Relaxed point defects in KCuNb2O6 (C2/m)

Each is one defect in a periodic cell, named by the atoms that it adds and removes. Nearby atoms may have rearranged, and its site needn't be the most stable one. Unless it was free, the lattice is the bulk crystal's, which may come from another functional.

One O vacancy (Cu6K6Nb12O35, charge +2), loosely relaxed in r2SCAN:
59
Lattice="4.7267 4.347 7.1384 9.6722 0 0.0003 0.1095 8.694 -7.1383" pbc="T T T"
O 2.722 8.804 -6.807
Cu 7.684 8.869 -5.602
O 0.958 7.52 -5.183
Nb 2.616 8.559 -4.959
O 3.862 7.261 -4.556
O 8.531 5.699 -4.477
O 3.514 10.241 -4.507
O 8.419 8.789 -3.938
Nb 9.613 6.927 -3.617
Nb 5.021 5.924 -3.531
O 11.024 9.043 -3.257
Nb 9.611 10.533 -3.251
O 6.181 4.327 -3.089
O 1.196 5.807 -2.771
O 6.084 7.225 -2.654
O 5.831 9.937 -2.655
Nb 2.481 4.357 -2.094
O 3.837 2.952 -1.963
O 3.808 5.818 -2.025
Nb 7.271 8.666 -2.043
O 8.791 7.422 -1.9
O 3.782 11.624 -1.892
O 8.43 10.382 -1.825
Cu 11.802 8.872 -1.591
Cu 6.971 4.2 -1.456
O 2.096 4.348 -0.268
O 6.913 8.639 -0.226
K 4.764 1.775 0.011
K 9.623 5.966 -0.031
K 4.856 6.908 -0.018
K 4.872 10.406 0.037
K 9.911 2.401 0.102
O 12.426 8.654 0.095
K 9.734 11.505 0.068
O 7.637 4.144 0.214
Cu 2.776 4.384 1.409
Cu 7.632 8.639 1.412
O 5.893 5.615 1.901
O 10.634 7.219 1.911
Nb 11.967 8.61 1.893
O 10.652 10.035 1.857
O 5.916 2.719 2.027
Nb 7.199 4.157 2.014
O 8.747 2.84 2.496
O 13.362 7.286 2.543
O 8.496 5.551 2.739
O 3.523 4.37 3.073
O 8.395 8.646 3.05
Nb 4.812 6.087 3.471
Nb 9.555 6.851 3.543
Nb 4.721 2.6 3.632
O 6.022 4.24 4.083
O 5.929 7.345 4.357
O 10.789 5.796 4.505
O 10.672 3.089 4.619
Nb 12.121 4.47 5.173
O 13.516 5.807 5.189
Cu 6.716 4.325 5.769
O 11.704 4.528 6.979

One Cu vacancy (Cu5K6Nb12O36, charge -1), loosely relaxed in r2SCAN:
59
Lattice="4.7267 4.347 7.1384 9.6722 0 0.0003 0.1095 8.694 -7.1383" pbc="T T T"
O 2.826 8.669 -6.911
Cu 7.664 8.678 -5.691
O 1.107 7.194 -5.264
Nb 2.372 8.68 -5.084
O 3.758 10.054 -4.484
O 8.572 5.76 -4.44
O 3.745 7.328 -4.445
O 8.422 8.691 -4.056
Nb 4.895 6.118 -3.563
Nb 9.765 6.959 -3.573
Nb 9.782 10.417 -3.585
O 10.923 8.704 -3.212
O 6.104 4.357 -3.035
O 1.199 5.723 -2.673
O 6.027 7.328 -2.659
O 6.026 10.06 -2.689
Nb 2.538 4.35 -2.029
Nb 7.383 8.697 -2.045
O 8.688 10.144 -1.958
O 3.848 2.91 -1.905
O 3.867 5.761 -1.911
O 8.712 7.286 -1.923
O 3.872 11.62 -1.94
Cu 6.877 4.383 -1.404
O 2.09 4.365 -0.212
O 6.947 8.705 -0.224
K 4.805 1.648 0.014
K 9.657 2.711 -0.026
K 9.708 6.084 0.001
K 4.822 7.027 -0.001
K 4.802 10.336 -0.042
K 9.658 11.331 -0.008
O 7.599 4.382 0.239
O 12.485 8.686 0.274
Cu 2.776 4.355 1.447
Cu 7.586 8.698 1.455
O 10.684 1.484 1.859
O 5.805 2.932 1.905
O 5.828 5.778 1.93
O 10.63 10.123 1.931
O 10.649 7.285 1.955
Nb 12.012 8.721 1.997
Nb 7.177 4.333 2.061
O 8.488 2.944 2.637
O 8.49 5.725 2.691
O 13.313 7.321 2.713
O 3.524 4.349 3.092
O 8.335 8.694 3.105
Nb 4.78 2.567 3.548
Nb 4.795 6.114 3.559
Nb 9.635 6.945 3.589
O 6.06 4.334 4.036
O 10.767 2.97 4.445
O 10.761 5.716 4.48
O 5.918 7.321 4.484
Nb 12.104 4.343 5.104
O 13.438 5.755 5.223
Cu 6.785 4.333 5.698
O 11.634 4.325 6.913

One Nb vacancy (Cu6K6Nb11O36, charge -5), loosely relaxed in r2SCAN:
59
Lattice="4.7267 4.347 7.1384 9.6722 0 0.0003 0.1095 8.694 -7.1383" pbc="T T T"
O 2.918 8.67 -6.894
Cu 7.566 8.727 -5.601
O 0.705 7.807 -5.37
Nb 2.309 8.926 -5.064
O 8.793 5.667 -4.595
O 3.639 7.275 -4.589
O 3.884 9.873 -4.071
O 8.135 8.429 -3.925
Nb 4.821 6.23 -3.605
Nb 9.685 7.104 -3.557
O 6.199 4.393 -3.149
O 11.134 8.455 -3.144
O 1.147 5.694 -2.714
O 5.806 7.401 -2.589
O 6.208 10.23 -2.445
Nb 2.438 4.338 -2.107
O 3.863 2.924 -2.019
Nb 7.492 8.788 -1.961
O 3.788 5.722 -1.944
O 8.641 7.074 -1.936
O 4.092 11.827 -1.736
Cu 6.93 4.343 -1.483
Cu 11.694 8.799 -1.476
O 8.886 9.772 -1.469
O 1.964 4.147 -0.3
O 6.999 0.288 -0.189
O 6.784 8.472 -0.172
K 4.812 1.795 -0.023
K 9.674 5.903 0.001
K 4.668 7.009 -0.036
K 9.777 11.51 -0.01
K 4.987 10.368 0.072
O 7.597 4.215 0.184
O 12.366 8.889 0.189
K 9.345 2.153 0.253
Cu 7.583 8.615 1.424
Cu 2.501 3.796 1.504
O 5.588 5.527 1.747
O 1.655 1.944 1.778
O 10.608 7.416 1.81
O 5.804 2.788 2.035
Nb 12.035 8.825 2.045
O 10.763 10.324 1.987
Nb 7.258 4.215 2.082
O 8.432 5.843 2.531
O 13.258 7.308 2.507
O 8.481 3.025 2.59
O 8.388 8.749 3.04
O 3.469 4.168 3.104
Nb 4.788 6.094 3.407
Nb 9.628 6.982 3.469
Nb 4.822 2.586 3.687
O 6.148 4.438 4.017
O 6.037 7.351 4.064
O 10.774 5.754 4.313
O 10.899 2.971 4.788
O 13.458 5.928 5.02
Nb 12.057 4.288 5.077
Cu 6.867 4.401 5.701

One interstitial O atom (Cu6K6Nb12O37, charge -2), loosely relaxed in r2SCAN:
61
Lattice="4.7267 4.347 7.1384 9.6722 0 0.0003 0.1095 8.694 -7.1383" pbc="T T T"
O 2.853 8.753 -6.911
Cu 7.769 8.661 -5.737
O 0.977 7.452 -5.379
Nb 2.448 8.727 -5.065
O 3.69 7.244 -4.546
O 3.909 9.986 -4.505
O 7.889 6.282 -4.404
O 8.564 8.736 -4.105
Nb 9.714 6.682 -3.847
Nb 4.926 6.072 -3.675
Nb 9.708 10.373 -3.575
O 6.219 4.39 -3.1
O 11.053 8.628 -3.144
O 5.957 7.383 -2.749
O 6.15 10.068 -2.666
O 1.232 5.729 -2.625
Nb 2.57 4.351 -2.079
O 8.704 7.118 -2.066
O 3.907 2.906 -1.962
O 3.932 5.736 -1.975
Nb 7.436 8.526 -1.982
O 3.823 11.511 -2.014
O 8.75 9.989 -1.876
Cu 6.962 4.382 -1.457
Cu 11.784 8.705 -1.471
O 2.16 4.36 -0.232
O 6.969 8.511 -0.189
K 4.993 10.358 -0.173
K 4.874 1.679 -0.032
K 9.738 2.672 0.007
K 9.78 6.147 -0.03
K 4.776 6.965 0.015
K 9.65 11.361 -0.005
O 7.648 4.356 0.205
O 12.462 8.766 0.219
Cu 2.807 4.319 1.442
Cu 6.749 8.753 1.842
O 10.481 9.897 1.819
O 5.822 2.967 1.882
O 10.798 1.588 2.004
Nb 7.178 4.348 2.016
O 5.874 5.812 1.972
O 10.774 7.328 1.958
Nb 12.241 8.818 2.084
O 4.875 9.307 2.221
O 8.572 5.706 2.591
O 8.48 2.968 2.711
O 13.206 7.193 2.796
O 3.532 4.314 3.1
O 8.298 8.635 3.058
Nb 9.656 6.982 3.464
Nb 4.871 2.529 3.602
Nb 4.781 6.067 3.622
O 6.089 4.304 4.041
O 10.799 5.715 4.437
O 5.901 7.278 4.537
O 10.703 2.918 4.569
Nb 12.038 4.31 5.046
O 13.512 5.63 5.286
Cu 6.818 4.369 5.697
O 11.667 4.313 6.888

One interstitial K atom (Cu6K7Nb12O36, charge +1), loosely relaxed in r2SCAN:
61
Lattice="4.7267 4.347 7.1384 9.6722 0 0.0003 0.1095 8.694 -7.1383" pbc="T T T"
O 2.806 8.538 -6.967
Cu 7.771 8.648 -5.699
O 1.074 7.224 -5.191
Nb 2.405 8.656 -5.15
O 3.802 10.052 -4.641
O 8.569 5.691 -4.422
O 3.723 7.358 -4.354
O 8.469 8.676 -4.034
Nb 9.66 6.953 -3.584
Nb 9.797 10.442 -3.56
Nb 4.846 6.163 -3.438
O 10.985 8.715 -3.11
O 6.168 4.354 -2.998
O 6.061 10.031 -2.793
O 1.149 5.772 -2.627
O 5.985 7.336 -2.506
Nb 2.39 4.347 -2.109
O 3.889 11.554 -2.067
Nb 7.379 8.733 -1.993
O 8.71 10.163 -1.953
O 8.665 7.289 -1.895
O 3.818 2.911 -1.845
O 3.794 5.784 -1.827
Cu 7.212 4.403 -1.503
Cu 11.684 8.745 -1.446
O 1.986 4.3 -0.266
O 6.97 8.854 -0.177
K 4.869 1.347 -0.027
K 9.635 2.574 -0.032
K 4.845 4.35 -0.013
K 9.722 6.125 0.027
K 4.803 7.351 0.025
K 4.768 10.49 -0.023
K 9.738 11.259 0.013
O 12.275 8.801 0.243
O 7.697 4.403 0.253
Cu 2.484 4.304 1.484
Cu 7.604 8.793 1.513
O 5.878 2.917 1.817
O 5.857 5.785 1.836
O 10.686 1.41 1.894
O 10.611 7.29 2.014
Nb 7.287 4.346 2.096
Nb 11.89 8.729 2.068
O 10.614 10.181 2.052
O 8.524 2.924 2.618
O 13.306 7.326 2.578
O 8.495 5.739 2.768
O 3.507 4.347 2.99
O 8.328 8.722 3.184
Nb 4.829 2.531 3.431
Nb 4.767 6.097 3.415
Nb 9.633 6.946 3.712
O 6.073 4.319 3.944
O 10.774 3.011 4.416
O 5.907 7.305 4.363
O 10.768 5.721 4.555
Nb 12.183 4.322 5.063
O 13.469 5.752 5.121
Cu 6.777 4.256 5.624
O 11.8 4.247 6.887

One interstitial Cu atom (Cu7K6Nb12O36, charge +1), relaxed in r2SCAN:
61
Lattice="4.7267 4.347 7.1384 9.6722 0 0.0003 0.1095 8.694 -7.1383" pbc="T T T"
O 2.826 8.513 -6.947
Cu 7.742 8.671 -5.692
O 1.147 7.15 -5.09
Nb 2.415 8.64 -5.123
O 3.775 10.028 -4.578
O 8.619 5.637 -4.265
O 3.708 7.351 -4.179
O 8.466 8.633 -4.019
Nb 9.766 10.422 -3.564
Nb 9.72 6.92 -3.488
Nb 4.879 6.146 -3.367
O 10.986 8.739 -3.076
O 6.132 4.257 -3.047
O 6.039 10.041 -2.729
O 1.269 5.782 -2.523
O 5.992 7.331 -2.371
Nb 2.443 4.26 -2.095
O 3.765 2.747 -1.986
Nb 7.386 8.727 -1.969
O 8.669 10.233 -1.98
O 3.931 11.639 -2.014
O 8.761 7.365 -1.811
O 4.033 5.504 -1.606
Cu 6.893 4.276 -1.406
Cu 11.666 8.85 -1.406
O 1.996 4.124 -0.281
O 7.019 8.914 -0.152
K 4.826 1.52 -0.05
K 9.596 2.481 -0.073
Cu 4.849 4.868 0.002
K 9.739 5.966 0.026
K 4.771 7.563 0.031
K 4.844 10.604 0.002
K 9.776 11.233 0.051
O 7.669 4.296 0.208
O 12.255 8.982 0.284
Cu 2.776 4.187 1.339
Cu 7.621 8.892 1.543
O 5.618 5.557 1.622
O 10.627 1.306 1.867
O 5.895 2.818 1.853
O 10.478 7.468 1.871
Nb 7.242 4.298 2.031
Nb 11.898 8.75 2.103
O 10.73 10.342 2.206
O 13.255 7.294 2.49
O 8.55 2.959 2.594
O 8.391 5.8 2.571
O 3.538 4.268 2.984
O 8.326 8.819 3.22
Nb 4.826 2.527 3.44
Nb 4.74 6.071 3.359
Nb 9.602 6.909 3.592
O 6.097 4.385 3.919
O 5.914 7.316 4.205
O 10.749 5.64 4.312
O 10.806 2.949 4.419
Nb 12.146 4.306 5.037
O 13.382 5.824 4.993
Cu 6.833 4.297 5.609
O 11.769 4.345 6.87

Cu in place of one Nb atom (Cu7K6Nb11O36, charge -4), loosely relaxed in r2SCAN:
60
Lattice="4.7267 4.347 7.1384 9.6722 0 0.0003 0.1095 8.694 -7.1383" pbc="T T T"
O 2.81 8.715 -6.924
Cu 7.66 8.656 -5.648
O 1.032 7.229 -5.248
Nb 2.283 8.762 -5.069
O 3.802 7.313 -4.581
O 8.721 5.576 -4.497
O 3.722 10.046 -4.406
O 8.292 8.321 -4.018
Nb 4.891 6.191 -3.592
Cu 9.741 10.811 -3.565
Nb 9.74 6.984 -3.53
O 6.155 4.397 -3.151
O 11.192 8.325 -3.076
O 6.044 10.055 -2.717
O 1.073 5.576 -2.57
O 5.973 7.317 -2.592
Nb 2.506 4.37 -2.053
Nb 7.501 8.781 -2.074
O 3.776 5.849 -1.953
O 8.744 10.1 -1.993
O 3.932 2.984 -1.927
O 3.959 11.669 -1.87
O 8.749 7.238 -1.833
Cu 6.906 4.405 -1.509
Cu 11.823 8.543 -1.425
O 2.102 4.267 -0.206
O 6.948 8.734 -0.227
K 4.913 7.021 -0.055
K 9.652 11.37 -0.054
K 4.756 1.655 -0.01
K 9.698 5.942 0.034
K 4.865 10.32 -0.016
K 9.615 2.616 0.107
O 7.57 4.374 0.146
O 12.465 8.675 0.238
Cu 7.608 8.743 1.439
Cu 2.767 4.295 1.464
O 5.663 2.961 1.877
O 5.719 5.773 1.898
O 10.596 7.341 1.879
O 10.741 10.22 1.914
O 10.605 1.394 2.013
Nb 7.143 4.284 2.003
Nb 12.023 8.753 2.068
O 8.381 3.05 2.497
O 8.426 5.786 2.651
O 13.219 7.268 2.731
O 3.472 4.335 3.13
O 8.34 8.736 3.097
Nb 9.608 6.954 3.526
Nb 4.763 2.582 3.586
Nb 4.78 6.101 3.564
O 6.073 4.325 4.004
O 10.808 5.799 4.408
O 6.021 7.277 4.39
O 10.832 3.057 4.689
Nb 12.051 4.329 5.131
O 13.532 5.778 5.234
Cu 6.777 4.358 5.679
O 11.632 4.499 6.978

Nb in place of one K atom (Cu6K5Nb13O36, charge +4), loosely relaxed in r2SCAN:
60
Lattice="4.7267 4.347 7.1384 9.6722 0 0.0003 0.1095 8.694 -7.1383" pbc="T T T"
O 3.057 8.519 -6.821
Cu 7.691 8.612 -5.783
O 1.124 7.271 -5.234
Nb 2.631 8.501 -5.015
O 8.581 5.744 -4.505
O 3.804 7.301 -4.228
O 8.501 8.681 -4.151
Nb 9.681 10.429 -3.782
Nb 9.722 6.91 -3.657
Nb 4.992 6.023 -3.251
O 11.048 8.89 -3.319
O 6.063 4.352 -2.865
O 5.979 9.961 -2.94
O 1.198 5.663 -2.722
O 6.043 7.286 -2.395
O 0.95 2.889 -2.287
O 8.63 10.313 -2.185
Nb 7.426 8.753 -2.055
O 3.811 11.543 -2.069
O 3.688 2.791 -1.963
Nb 2.496 4.35 -2.026
O 8.835 7.442 -1.964
O 3.791 5.678 -1.63
Cu 11.746 8.86 -1.613
Cu 7.245 4.038 -1.494
Nb 9.85 2.52 -0.35
O 1.729 3.956 -0.158
O 7.123 8.901 -0.234
O 8.417 3.669 -0.126
K 4.841 10.448 -0.068
K 4.907 1.697 -0.005
K 9.616 6.11 0.033
K 9.715 11.079 -0.043
K 4.922 7.166 0.132
O 12.29 8.817 0.122
O 10.249 1.602 1.28
Cu 2.592 4.243 1.487
Cu 7.658 8.832 1.503
O 5.721 3.234 1.858
Nb 11.891 8.807 1.924
O 10.546 7.442 1.967
O 10.644 10.238 2.147
O 5.886 5.998 2.198
O 3.451 1.546 2.489
O 8.39 3.028 2.612
Nb 7.076 4.387 2.576
O 8.545 5.734 2.595
O 13.196 7.456 2.763
O 3.498 4.526 3.117
O 8.28 8.73 3.231
Nb 4.712 2.517 3.479
Nb 4.582 6.19 3.55
Nb 9.593 6.931 3.622
O 10.759 3.002 4.202
O 6.136 4.249 4.222
O 10.871 5.83 4.497
Nb 11.99 4.257 5.052
O 13.591 5.639 5.496
Cu 6.92 4.258 5.847
O 11.589 4.174 6.843
